Relaxed structures: P4/nmm Bi2OS2(001) on Fm-3m BaO(100)

5 cells of Bi2OS2(001) on 5 of BaO(100), with [1-20] along [01-3]; the film is strained by −1.3% and −1.3% in the plane and +1.2% along its normal. The learned potential PET-MAD placed the film on the substrate, for up to three pairs of terminations. DFT then relaxed up to 6 Å on each side of the interface, with the rest of the substrate held and the rest of the film rigid, and the same atoms of each slab alone.

The interface (35 Ba, 40 Bi, 55 O and 40 S atoms), relaxed in r2SCAN+rVV10:
170
Lattice="3.9007 7.8013 0 -7.8013 3.9007 0 0 0 60.48" pbc="T T F"
Ba -3.901 3.9 7.693
Ba 0 3.9 7.693
Ba -3.901 7.8 7.693
Ba -0.001 7.8 7.693
Ba 3.9 7.8 7.693
O -1.955 1.942 7.831
O -5.856 5.843 7.831
O -1.955 5.843 7.831
O 1.946 5.843 7.831
O -1.955 9.743 7.831
O -0.007 0.004 10.364
Ba -1.947 1.954 10.423
O -3.908 3.905 10.364
O -0.007 3.905 10.364
Ba -5.848 5.855 10.423
Ba -1.947 5.855 10.423
Ba 1.953 5.855 10.423
O -3.908 7.806 10.364
O -0.007 7.806 10.364
Ba -1.947 9.755 10.423
Ba 0 0 13.203
O -1.95 1.95 13.203
Ba -3.901 3.901 13.203
Ba 0 3.901 13.203
O -5.851 5.851 13.203
O -1.95 5.851 13.203
O 1.95 5.851 13.203
Ba -3.901 7.801 13.203
Ba 0 7.801 13.203
O -1.95 9.752 13.203
O 0 0 15.961
Ba -1.95 1.95 15.961
O -3.901 3.901 15.961
O 0 3.901 15.961
Ba -5.851 5.851 15.961
Ba -1.95 5.851 15.961
Ba 1.95 5.851 15.961
O -3.901 7.801 15.961
O 0 7.801 15.961
Ba -1.95 9.752 15.961
Ba 0 0 18.719
O -1.95 1.95 18.719
Ba -3.901 3.901 18.719
Ba 0 3.901 18.719
O -5.851 5.851 18.719
O -1.95 5.851 18.719
O 1.95 5.851 18.719
Ba -3.901 7.801 18.719
Ba 0 7.801 18.719
O -1.95 9.752 18.719
Ba -1.953 1.948 21.497
Ba -5.848 5.847 21.515
Ba -1.943 5.853 21.501
Ba 1.953 5.861 21.505
O 0.006 7.793 21.507
Ba -1.943 9.75 21.495
O -7.786 3.912 21.586
O -3.907 3.921 21.569
O 0.022 3.892 21.609
O -3.917 7.789 21.6
O -1.999 1.978 24.061
O -1.908 5.839 24.083
O 1.989 5.902 24.1
O -1.944 9.704 24.056
Ba -3.882 3.909 24.241
Ba 0 3.884 24.246
O -5.861 5.834 24.191
Ba -3.908 7.816 24.241
Ba -0.002 7.801 24.226
Ba -7.785 3.896 24.253
S -0.898 2.038 27.543
S -5.591 8.264 27.543
S -3.26 5.141 27.573
S -0.137 7.494 27.646
S -2.49 10.623 27.557
Bi -3.632 2.416 27.949
Bi -5.988 5.553 27.892
Bi 2.594 7.075 27.942
Bi -0.546 4.764 27.968
Bi -2.856 7.892 27.969
S -3.64 2.419 30.436
S -0.532 4.759 30.45
S -5.985 5.546 30.422
S 2.593 7.091 30.436
S -2.866 7.884 30.448
Bi -0.916 2.029 31.805
Bi -3.256 5.15 31.805
Bi -0.136 7.49 31.805
Bi -5.597 8.27 31.805
Bi -2.476 10.611 31.805
O 0.645 3.198 33.078
O -2.087 3.589 33.078
O -4.816 3.978 33.078
O -7.548 4.369 33.078
O 1.034 5.929 33.078
O -1.696 6.319 33.078
O -4.427 6.709 33.078
O 1.425 8.659 33.078
O -1.306 9.05 33.078
O -4.036 9.439 33.078
Bi -3.64 2.42 34.35
Bi -0.52 4.76 34.35
Bi -5.981 5.54 34.35
Bi 2.601 7.1 34.35
Bi -2.86 7.88 34.35
S -0.915 2.028 35.728
S -3.256 5.148 35.728
S -0.135 7.489 35.728
S -5.596 8.269 35.728
S -2.476 10.609 35.728
Bi -0.918 2.029 38.237
Bi -3.258 5.15 38.237
Bi -0.138 7.49 38.237
Bi -5.598 8.27 38.237
Bi -2.478 10.611 38.237
S -3.647 2.42 38.653
S -0.527 4.76 38.653
S -5.988 5.54 38.653
S 2.594 7.101 38.653
S -2.867 7.881 38.653
S -0.911 2.03 41.591
S -3.252 5.151 41.591
S -0.131 7.492 41.591
S -5.592 8.272 41.591
S -2.472 10.612 41.591
Bi -3.644 2.416 42.007
Bi -0.524 4.756 42.007
Bi -5.985 5.536 42.007
Bi 2.597 7.096 42.007
Bi -2.864 7.877 42.007
S -3.645 2.419 44.517
S -0.525 4.759 44.517
S -5.986 5.539 44.517
S 2.596 7.099 44.517
S -2.865 7.88 44.517
Bi -0.916 2.029 45.895
Bi -3.256 5.15 45.895
Bi -0.136 7.49 45.895
Bi -5.597 8.27 45.895
Bi -2.476 10.611 45.895
O 0.645 3.198 47.168
O -2.087 3.589 47.167
O -4.816 3.978 47.168
O -7.548 4.369 47.167
O 1.034 5.929 47.167
O -1.696 6.319 47.168
O -4.427 6.709 47.167
O 1.425 8.659 47.168
O -1.306 9.05 47.167
O -4.036 9.439 47.168
Bi -3.64 2.42 48.44
Bi -0.52 4.76 48.44
Bi -5.981 5.54 48.44
Bi 2.601 7.1 48.44
Bi -2.86 7.88 48.44
S -0.913 2.03 49.798
S -3.254 5.15 49.798
S -0.133 7.491 49.798
S -5.594 8.271 49.798
S -2.474 10.611 49.798
Bi -0.923 2.031 52.292
Bi -3.263 5.151 52.292
Bi -0.143 7.492 52.292
Bi -5.604 8.272 52.292
Bi -2.483 10.612 52.292
S -3.642 2.423 52.697
S -0.522 4.763 52.697
S -5.983 5.543 52.697
S 2.599 7.104 52.697
S -2.862 7.884 52.697

The strained slab of P4/nmm Bi2OS2(001) alone (40 Bi, 20 O and 40 S atoms), relaxed in r2SCAN+rVV10:
100
Lattice="3.9007 7.8013 0 -7.8013 3.9007 0 0 0 38.4" pbc="T T F"
S -0.91 2.021 6.627
S -3.251 5.142 6.627
S -0.13 7.482 6.627
S -5.591 8.262 6.627
S -2.47 10.603 6.626
Bi -3.65 2.412 7.026
Bi -0.529 4.752 7.027
Bi -5.99 5.532 7.026
Bi 2.592 7.092 7.026
Bi -2.869 7.873 7.026
S -3.649 2.41 9.517
S -0.529 4.75 9.516
S -5.989 5.531 9.516
S 2.592 7.091 9.516
S -2.869 7.871 9.516
Bi -0.919 2.02 10.883
Bi -3.259 5.14 10.883
Bi -0.139 7.481 10.883
Bi -5.6 8.261 10.883
Bi -2.479 10.601 10.883
O 0.642 3.189 12.156
O -2.09 3.58 12.155
O -4.819 3.969 12.156
O -7.551 4.36 12.155
O 1.031 5.92 12.155
O -1.699 6.309 12.156
O -4.43 6.7 12.155
O 1.422 8.65 12.156
O -1.31 9.041 12.155
O -4.039 9.43 12.156
Bi -3.643 2.41 13.427
Bi -0.523 4.751 13.427
Bi -5.984 5.531 13.427
Bi 2.598 7.091 13.427
Bi -2.863 7.871 13.427
S -0.919 2.019 14.805
S -3.259 5.139 14.805
S -0.138 7.48 14.805
S -5.599 8.26 14.805
S -2.479 10.6 14.805
Bi -0.921 2.02 17.314
Bi -3.261 5.14 17.314
Bi -0.141 7.481 17.314
Bi -5.602 8.261 17.314
Bi -2.481 10.601 17.314
S -3.651 2.411 17.73
S -0.53 4.751 17.73
S -5.991 5.531 17.73
S 2.591 7.091 17.73
S -2.87 7.872 17.73
S -0.915 2.021 20.668
S -3.255 5.142 20.668
S -0.134 7.482 20.668
S -5.595 8.262 20.668
S -2.475 10.603 20.668
Bi -3.647 2.406 21.085
Bi -0.527 4.747 21.085
Bi -5.988 5.527 21.085
Bi 2.594 7.087 21.085
Bi -2.867 7.867 21.085
S -3.649 2.409 23.594
S -0.528 4.75 23.594
S -5.989 5.53 23.594
S 2.593 7.09 23.594
S -2.868 7.871 23.594
Bi -0.919 2.02 24.973
Bi -3.259 5.14 24.973
Bi -0.139 7.481 24.973
Bi -5.6 8.261 24.973
Bi -2.479 10.601 24.973
O 0.642 3.189 26.245
O -2.09 3.58 26.245
O -4.819 3.969 26.245
O -7.551 4.36 26.245
O 1.031 5.92 26.245
O -1.699 6.309 26.245
O -4.43 6.7 26.245
O 1.422 8.65 26.245
O -1.31 9.041 26.245
O -4.039 9.43 26.245
Bi -3.643 2.41 27.517
Bi -0.523 4.751 27.517
Bi -5.984 5.531 27.517
Bi 2.598 7.091 27.517
Bi -2.863 7.871 27.517
S -0.917 2.02 28.876
S -3.257 5.141 28.876
S -0.136 7.481 28.876
S -5.597 8.261 28.876
S -2.477 10.602 28.876
Bi -0.926 2.021 31.369
Bi -3.266 5.142 31.369
Bi -0.146 7.482 31.369
Bi -5.607 8.262 31.369
Bi -2.486 10.603 31.369
S -3.645 2.413 31.775
S -0.525 4.754 31.775
S -5.986 5.534 31.775
S 2.596 7.094 31.775
S -2.865 7.874 31.775
